Relaxed surfaces of AgCd2AlO4 (I-42m)

Miller indices refer to the conventional cell with roughly a = 5.2 Å, c = 9.0 Å. A slab's termination, or an adsorbate's site, needn't be the most stable one. Unless it was free, the lattice is the bulk crystal's, which may come from another functional.

A (101) slab (3 Ag, 3 Al, 6 Cd and 12 O atoms), relaxed in r2SCAN with the first 8 atoms held:
24
Lattice="5.1136 0 0 -2.5568 5.073 0 0 0 26.8358" pbc="T T F"
Ag 2.557 2.496 11.617
O 4.085 0.858 12.431
Cd 0 4.388 12.721
O 1.028 2.592 13.443
Al 0 1.207 13.825
O -1.528 4.895 14.207
Cd 2.557 3.099 14.929
O 4.085 1.556 15.219
Ag 0.491 0.311 7.746
O -0.915 3.525 7.859
Cd 2.836 2.041 8.485
O 3.697 0.13 9.05
Al 0.086 3.802 9.293
O 1.028 2.321 9.589
Cd 0.12 0.588 10.651
O -0.954 4.041 10.717
Ag 2.475 0.15 16.153
O 1.392 3.488 16.702
Cd -0.003 1.905 17.249
O -1.647 5.064 17.861
Al 2.399 3.67 18.19
O 3.311 2.188 18.34
Cd 2.631 0.362 19.191
O 1.328 3.863 19.531

A (100) slab (10 Ag, 10 Al, 20 Cd and 40 O atoms), relaxed in r2SCAN:
80
Lattice="10.2273 0 0 5.1136 8.7632 0 0 0 26.684" pbc="T T F"
O 3.538 4.067 7.28
O 6.667 4.712 7.278
O 9.716 2.854 7.631
O 10.715 5.929 7.629
Al 5.102 4.393 8.023
Ag 10.554 0.98 8.34
Cd 7.663 2.853 8.322
Al 10.215 4.392 8.349
Cd 12.768 5.932 8.319
Ag 9.876 7.803 8.34
Cd 2.871 2.43 8.364
Cd 7.328 6.353 8.359
O 5.594 2.979 8.985
O 4.613 5.818 8.969
O 3.733 0.723 9.424
O 11.505 3.779 9.443
O 8.924 5.007 9.442
O 6.472 8.061 9.422
O 8.477 1.267 9.831
O 11.952 7.516 9.831
Al 2.545 0.01 10.547
Al 7.658 0.009 10.738
Cd 10.192 2.343 10.733
Cd 10.237 6.441 10.733
Cd 5.097 2.014 10.77
Cd 5.104 6.768 10.764
Ag 2.693 4.153 11.004
Ag 7.507 4.631 11.001
O 1.678 1.167 11.561
O 8.523 7.616 11.562
O 6.534 0.823 11.883
O 13.897 7.958 11.881
O 4.132 3.293 12.355
O 9.171 3.355 12.36
O 11.259 5.432 12.361
O 6.067 5.49 12.352
Ag 10.213 0.102 13.338
Cd 7.684 2.072 13.302
Al 5.1 4.392 13.338
Al 10.214 4.393 13.338
Cd 12.747 6.713 13.303
Ag 10.213 8.68 13.338
Cd 2.516 2.071 13.373
Cd 7.681 6.712 13.372
O 6.07 3.294 14.321
O 11.258 3.355 14.316
O 9.17 5.432 14.315
O 4.134 5.49 14.323
O 3.667 0.825 14.793
O 6.533 7.96 14.794
O 8.523 1.169 15.115
O 11.906 7.618 15.114
Ag 7.508 4.156 15.672
Ag 12.921 4.633 15.674
Al 2.544 0.011 15.938
Cd 5.105 2.016 15.906
Cd 10.237 2.345 15.943
Cd 10.192 6.443 15.942
Cd 5.097 6.769 15.91
Al 7.657 0.012 16.129
O 1.724 1.268 16.845
O 8.477 7.518 16.845
O 8.924 3.781 17.233
O 11.505 5.009 17.234
O 6.469 0.725 17.252
O 13.957 8.063 17.253
O 4.608 2.98 17.692
O 5.59 5.818 17.704
Ag 9.875 0.982 18.336
Cd 7.33 2.432 18.312
Al 10.214 4.394 18.327
Cd 13.1 6.356 18.316
Ag 10.553 7.805 18.336
Cd 2.539 2.855 18.353
Cd 7.662 5.934 18.356
Al 5.1 4.395 18.652
O 10.714 2.856 19.045
O 9.714 5.931 19.047
O 6.664 4.07 19.395
O 3.536 4.716 19.397
